Relaxed surfaces of SiCu2Se3 (Cc)

Miller indices refer to the conventional cell with roughly a = 6.7 Å, b = 11.8 Å, c = 6.6 Å, beta = 107.7°. A slab's termination, or an adsorbate's site, needn't be the most stable one. Unless it was free, the lattice is the bulk crystal's, which may come from another functional.

A (110) slab (16 Cu, 24 Se and 8 Si atoms), relaxed in r2SCAN with the first 18 atoms held:
48
Lattice="8.7195 0 0 0.1013 10.2123 0 0 0 25.2831" pbc="T T F"
Cu 5.537 4.496 10.787
Cu 1.227 9.603 10.787
Se 4.596 2.302 11.033
Se 0.287 7.409 11.033
Cu 6.351 0.8 11.676
Cu 2.042 5.906 11.676
Se 1.104 3.727 11.977
Se 5.515 8.833 11.977
Cu 2.83 2.2 12.642
Cu 7.24 7.306 12.642
Se 1.911 0.019 12.97
Se 6.321 5.125 12.97
Cu 8.082 3.658 13.627
Cu 3.773 8.764 13.627
Se 7.267 1.393 13.879
Se 2.958 6.5 13.879
Si 4.772 5.096 14.617
Si 0.463 10.202 14.617
Se 5.008 1.501 7.158
Se 0.913 6.801 7.244
Cu 6.256 3.149 8.015
Se 1.969 2.966 8.313
Se 6.386 8.128 8.301
Cu 6.613 0.344 8.449
Cu 2.283 5.36 8.484
Si 8.291 6.839 8.953
Si 3.741 1.539 9.062
Se 3.003 9.552 9.157
Se 7.42 4.557 9.326
Si 0.355 3.001 9.984
Si 4.728 8.151 9.964
Se 8.156 0.92 10.093
Se 3.858 6.041 10.087
Se 8.385 7.98 14.633
Se 3.985 2.878 14.689
Si 1.287 6.513 15.606
Si 5.664 1.425 15.67
Cu 1.939 2.644 15.733
Se 0.413 4.413 15.71
Cu 6.363 7.894 15.726
Se 4.773 9.557 15.714
Se 0.974 0.724 16.64
Se 5.659 5.836 16.605
Cu 2.704 9.205 16.721
Cu 7.135 3.946 16.785
Cu 3.648 6.545 17.313
Se 6.258 2.024 17.674
Se 1.606 7.335 17.694

A (010) slab (8 Cu, 12 Se and 4 Si atoms), relaxed in r2SCAN with the first 8 atoms held:
24
Lattice="6.6759 0 0 2.1174 6.337 0 0 0 24.0229" pbc="T T F"
Cu 3.272 0.047 10.995
Se 3.29 2.444 11.017
Si 1.119 3.071 11.016
Se 7.672 5.476 11.089
Se 6.614 2.307 12.934
Cu 4.331 3.215 13.028
Se 4.349 5.613 13.006
Si 2.177 6.239 13.007
Se 3.242 2.37 6.788
Se 7.709 5.807 6.988
Cu 1.446 3.612 7.742
Si 3.732 0.428 7.793
Cu 4.322 2.866 8.839
Se 4.439 5.461 8.972
Cu 2.183 6.275 9.057
Se 6.685 2.383 9.18
Se 7.744 5.551 14.843
Cu 1.124 3.107 14.966
Se 3.38 2.293 15.051
Cu 5.38 6.034 15.183
Si 4.79 3.596 16.23
Cu 0.387 0.443 16.281
Se 6.65 2.638 17.035
Se 4.301 5.539 17.234

A (110) slab (8 Cu, 12 Se and 4 Si atoms), relaxed in r2SCAN with the first 8 atoms held:
24
Lattice="6.6814 0 0 -1.0578 6.6637 0 0 0 24.619" pbc="T T F"
Cu 1.192 0.467 10.787
Se 1.205 4.997 11.033
Cu 3.485 5.37 11.676
Se 4.545 3.248 11.977
Cu 0.144 3.581 12.642
Se 1.218 1.473 12.97
Cu 3.475 1.872 13.627
Se 3.622 6.452 13.879
Se 2.072 4.801 7.07
Cu 2.705 0.135 7.993
Se 5.621 3.485 8.27
Cu 3.951 5.334 8.404
Si 1.132 4.003 8.999
Se 2.362 1.929 9.309
Si 4.627 2.241 9.997
Se 5.609 0.183 10.051
Si 0.211 0.291 14.649
Se 0.339 4.903 14.664
Se 3.51 3.16 15.695
Cu 5.836 3.208 15.72
Si 2.539 5.229 15.659
Se 0.047 1.253 16.64
Cu 2.395 1.326 16.639
Se 2.468 6.19 17.588

A (13-3) slab (24 Cu, 36 Se and 12 Si atoms), relaxed in r2SCAN with the first 24 atoms held:
72
Lattice="11.6043 0 0 -3.8512 11.0481 0 0 0 23.9942" pbc="T T F"
Se 6.425 10.314 10.94
Cu 0.565 0.722 10.991
Cu 8.397 0.762 11.029
Se 2.645 4.926 11.035
Se 6.435 4.869 10.968
Cu 0.612 6.206 10.974
Cu 8.349 6.301 11.03
Se 2.593 10.417 10.984
Si 4.571 0.627 11.101
Se -1.332 4.769 11.065
Si 4.561 6.126 11.084
Se -1.268 10.371 11.12
Se 4.515 2.029 12.875
Se 0.683 2.132 12.919
Cu 6.409 3.485 12.926
Se 0.674 7.632 12.903
Cu 6.456 8.97 12.908
Si 10.414 3.391 13.036
Cu 2.636 3.525 12.964
Se 4.511 7.533 13
Se 8.489 7.689 12.97
Si -1.2 8.889 13.018
Cu 2.588 9.065 12.965
Se 8.426 2.086 13.054
Se 6.385 4.589 6.486
Se 2.672 5.098 6.846
Se -1.321 10.437 6.803
Se 2.46 10.498 6.757
Se 6.302 10.094 7.156
Se -1.276 4.882 7.426
Cu 7.634 6.101 7.611
Cu 4.88 5.851 7.686
Cu 0.539 0.178 7.781
Cu 8.245 0.294 7.82
Si 0.57 10.977 7.854
Si 0.837 5.663 7.969
Cu 6.546 4.046 8.739
Cu 2.295 9.388 8.849
Cu 2.236 3.913 8.876
Cu -1.233 9.27 8.874
Se 0.632 7.624 9.039
Se 0.604 2.156 9.064
Se 8.279 2.262 9.113
Si 10.263 3.338 9.136
Se 8.411 7.72 9.07
Si 6.495 8.987 9.096
Se 4.385 1.869 9.157
Se 4.51 7.631 9.234
Se 6.692 5.018 14.821
Se 6.475 10.409 14.834
Se -1.229 4.686 14.889
Se -1.258 10.249 14.9
Se 2.645 10.58 14.867
Si 8.486 0.683 15.046
Cu 0.599 0.843 14.97
Se 2.767 4.768 14.999
Si 4.715 6.136 14.982
Cu 0.123 6.634 15.014
Cu 4.634 1.156 15.097
Cu 8.686 6.596 15.112
Si 3.045 2.74 16.118
Si -1.328 8.233 16.135
Cu 2.549 8.593 16.107
Cu -0.877 2.716 16.211
Cu 6.658 3.155 16.206
Cu 6.526 8.545 16.245
Se 4.511 7.429 16.781
Se 8.588 1.922 16.902
Se 1.163 1.943 17.026
Se 0.624 7.67 17.096
Se 4.843 2.13 17.263
Se 8.44 7.67 17.264

A (021) slab (12 Cu, 18 Se and 6 Si atoms), relaxed in r2SCAN with the first 12 atoms held:
36
Lattice="6.6759 0 0 -1.2205 8.6337 0 0 0 26.366" pbc="T T F"
Cu 2.268 3.638 11.399
Se 5.555 6.706 11.374
Se 4.535 3.165 12.043
Si 0.06 8.569 12.263
Se 2.231 8.109 12.687
Si 5.677 4.891 12.954
Se 1.173 4.432 13.38
Cu 4.548 1.389 13.633
Se 0.138 0.709 14.054
Cu 2.213 6.364 14.332
Se 4.496 5.633 14.88
Cu 1.155 2.657 14.992
Se 2.099 2.72 7.292
Se 0.247 7.74 7.41
Se 5.397 4.347 7.998
Cu 4.833 8.237 8.08
Si 2.248 0.858 8.596
Si 3.315 4.023 8.716
Cu -0.299 6.171 9.168
Se 4.41 0.554 9.275
Cu 5.111 2.803 9.778
Se 2.048 5.474 9.812
Se 1.09 1.571 10.54
Cu 3.3 7.265 10.721
Se 3.456 2.088 15.606
Cu 5.489 7.629 15.827
Se 1.15 7.248 16.288
Si 4.624 3.887 16.586
Se 0.163 3.58 16.971
Si 3.397 0.381 17.364
Cu 1.78 5.338 17.407
Se 4.406 8.607 17.72
Cu 4.128 6.411 18.029
Cu 0.586 1.616 18.096
Se 3.563 4.306 18.529
Se 2.447 0.935 19.249
